Relaxed surfaces of Bi4GeTe7 (P-3m1)

Miller indices refer to the conventional cell with roughly a = 4.4 Å, c = 24.9 Å. A slab's termination, or an adsorbate's site, needn't be the most stable one. Unless it was free, the lattice is the bulk crystal's, which may come from another functional.

A (0001) slab with O added as an adsorbate (Bi16Ge4OTe28), relaxed in RPBE with the first 42 atoms held:
49
Lattice="4.2844 7.4209 0 -4.2844 7.4209 0 0 0 37.9796" pbc="T T F"
Ge 0 7.308 2.813
Ge 0 14.729 2.813
Te 0 4.917 4.111
Te -2.142 8.689 4.066
Te 2.142 8.689 4.066
Te 0 12.338 4.111
Bi -2.142 6.142 6.106
Bi 2.142 6.142 6.106
Bi 0 2.421 6.557
Bi 0 9.842 6.557
Te 0 7.335 8.085
Te 0 14.756 8.085
Te -2.142 3.796 8.164
Te 2.142 3.796 8.164
Te 0 4.95 13.773
Te -2.142 8.66 13.771
Te 2.142 8.66 13.771
Te 0 12.37 13.773
Bi 0 2.478 15.58
Bi -2.142 6.189 15.582
Bi 2.142 6.189 15.582
Bi 0 9.899 15.58
Te 0 0 17.74
Te -2.142 3.71 17.74
Te 2.142 3.71 17.74
Te 0 7.421 17.74
Bi 0 4.942 19.898
Bi -2.142 8.654 19.899
Bi 2.142 8.654 19.899
Bi 0 12.363 19.898
Te 0 2.472 21.708
Te -2.142 6.182 21.707
Te 2.142 6.182 21.707
Te 0 9.892 21.708
Te 0 7.335 27.315
Te 0 14.756 27.315
Te -2.142 3.796 27.395
Te 2.142 3.796 27.395
Bi -2.142 8.71 28.923
Bi 2.142 8.71 28.923
Bi 0 4.99 29.373
Bi 0 12.41 29.373
Te 0.028 2.433 31.384
Te -2.143 6.221 31.404
Te 2.142 6.229 31.363
Te -0.026 9.855 31.387
Ge -2.14 3.802 32.501
Ge 2.142 3.844 32.676
O 2.15 11.09 34.167

A (0001) slab with O added as an adsorbate (Bi16Ge4OTe28), relaxed in RPBE with the first 42 atoms held:
49
Lattice="4.2844 7.4209 0 -4.2844 7.4209 0 0 0 37.9796" pbc="T T F"
Ge 0 7.308 2.813
Ge 0 14.729 2.813
Te 0 4.917 4.111
Te -2.142 8.689 4.066
Te 2.142 8.689 4.066
Te 0 12.338 4.111
Bi -2.142 6.142 6.106
Bi 2.142 6.142 6.106
Bi 0 2.421 6.557
Bi 0 9.842 6.557
Te 0 7.335 8.085
Te 0 14.756 8.085
Te -2.142 3.796 8.164
Te 2.142 3.796 8.164
Te 0 4.95 13.773
Te -2.142 8.66 13.771
Te 2.142 8.66 13.771
Te 0 12.37 13.773
Bi 0 2.478 15.58
Bi -2.142 6.189 15.582
Bi 2.142 6.189 15.582
Bi 0 9.899 15.58
Te 0 0 17.74
Te -2.142 3.71 17.74
Te 2.142 3.71 17.74
Te 0 7.421 17.74
Bi 0 4.942 19.898
Bi -2.142 8.654 19.899
Bi 2.142 8.654 19.899
Bi 0 12.363 19.898
Te 0 2.472 21.708
Te -2.142 6.182 21.707
Te 2.142 6.182 21.707
Te 0 9.892 21.708
Te 0 7.335 27.315
Te 0 14.756 27.315
Te -2.142 3.796 27.395
Te 2.142 3.796 27.395
Bi -2.142 8.71 28.923
Bi 2.142 8.71 28.923
Bi 0 4.99 29.373
Bi 0 12.41 29.373
Te 0.104 2.47 31.403
Te -2.227 6.161 31.357
Te 0.194 9.589 31.423
O -1.399 12.374 31.487
Te 1.663 6.682 31.59
Ge -2.07 3.746 32.629
Ge -1.898 11.079 32.715

A (0001) slab with O added as an adsorbate (Bi16Ge4OTe28), relaxed in RPBE with the first 42 atoms held:
49
Lattice="4.2844 7.4209 0 -4.2844 7.4209 0 0 0 37.9796" pbc="T T F"
Ge 0 7.308 2.813
Ge 0 14.729 2.813
Te 0 4.917 4.111
Te -2.142 8.689 4.066
Te 2.142 8.689 4.066
Te 0 12.338 4.111
Bi -2.142 6.142 6.106
Bi 2.142 6.142 6.106
Bi 0 2.421 6.557
Bi 0 9.842 6.557
Te 0 7.335 8.085
Te 0 14.756 8.085
Te -2.142 3.796 8.164
Te 2.142 3.796 8.164
Te 0 4.95 13.773
Te -2.142 8.66 13.771
Te 2.142 8.66 13.771
Te 0 12.37 13.773
Bi 0 2.478 15.58
Bi -2.142 6.189 15.582
Bi 2.142 6.189 15.582
Bi 0 9.899 15.58
Te 0 0 17.74
Te -2.142 3.71 17.74
Te 2.142 3.71 17.74
Te 0 7.421 17.74
Bi 0 4.942 19.898
Bi -2.142 8.654 19.899
Bi 2.142 8.654 19.899
Bi 0 12.363 19.898
Te 0 2.472 21.708
Te -2.142 6.182 21.707
Te 2.142 6.182 21.707
Te 0 9.892 21.708
Te 0 7.335 27.315
Te 0 14.756 27.315
Te -2.142 3.796 27.395
Te 2.142 3.796 27.395
Bi -2.142 8.71 28.923
Bi 2.142 8.71 28.923
Bi 0 4.99 29.373
Bi 0 12.41 29.373
O 0.001 2.664 30.252
Te -2.111 6.173 31.424
Te 2.111 6.173 31.424
Te 0 9.919 31.534
Te 0.001 2.492 32.23
Ge -1.953 11.396 32.985
Ge 1.954 11.396 32.984

A (0001) slab with O added as an adsorbate (Bi16Ge4OTe28, net moment 1.6 μB), relaxed in RPBE with the first 42 atoms held:
49
Lattice="4.2844 7.4209 0 -4.2844 7.4209 0 0 0 37.9796" pbc="T T F"
Ge 0 7.308 2.813
Ge 0 14.729 2.813
Te 0 4.917 4.111
Te -2.142 8.689 4.066
Te 2.142 8.689 4.066
Te 0 12.338 4.111
Bi -2.142 6.142 6.106
Bi 2.142 6.142 6.106
Bi 0 2.421 6.557
Bi 0 9.842 6.557
Te 0 7.335 8.085
Te 0 14.756 8.085
Te -2.142 3.796 8.164
Te 2.142 3.796 8.164
Te 0 4.95 13.773
Te -2.142 8.66 13.771
Te 2.142 8.66 13.771
Te 0 12.37 13.773
Bi 0 2.478 15.58
Bi -2.142 6.189 15.582
Bi 2.142 6.189 15.582
Bi 0 9.899 15.58
Te 0 0 17.74
Te -2.142 3.71 17.74
Te 2.142 3.71 17.74
Te 0 7.421 17.74
Bi 0 4.942 19.898
Bi -2.142 8.654 19.899
Bi 2.142 8.654 19.899
Bi 0 12.363 19.898
Te 0 2.472 21.708
Te -2.142 6.182 21.707
Te 2.142 6.182 21.707
Te 0 9.892 21.708
Te 0 7.335 27.315
Te 0 14.756 27.315
Te -2.142 3.796 27.395
Te 2.142 3.796 27.395
Bi -2.142 8.71 28.923
Bi 2.142 8.71 28.923
Bi 0 4.99 29.373
Bi 0 12.41 29.373
Te 0.028 9.503 31.207
Te 0.012 2.441 31.358
Te -2.103 6.339 31.386
Te 2.075 6.401 31.384
Ge -1.523 4.133 33.135
Ge 1.571 4.15 33.088
O 0.034 4.724 33.925
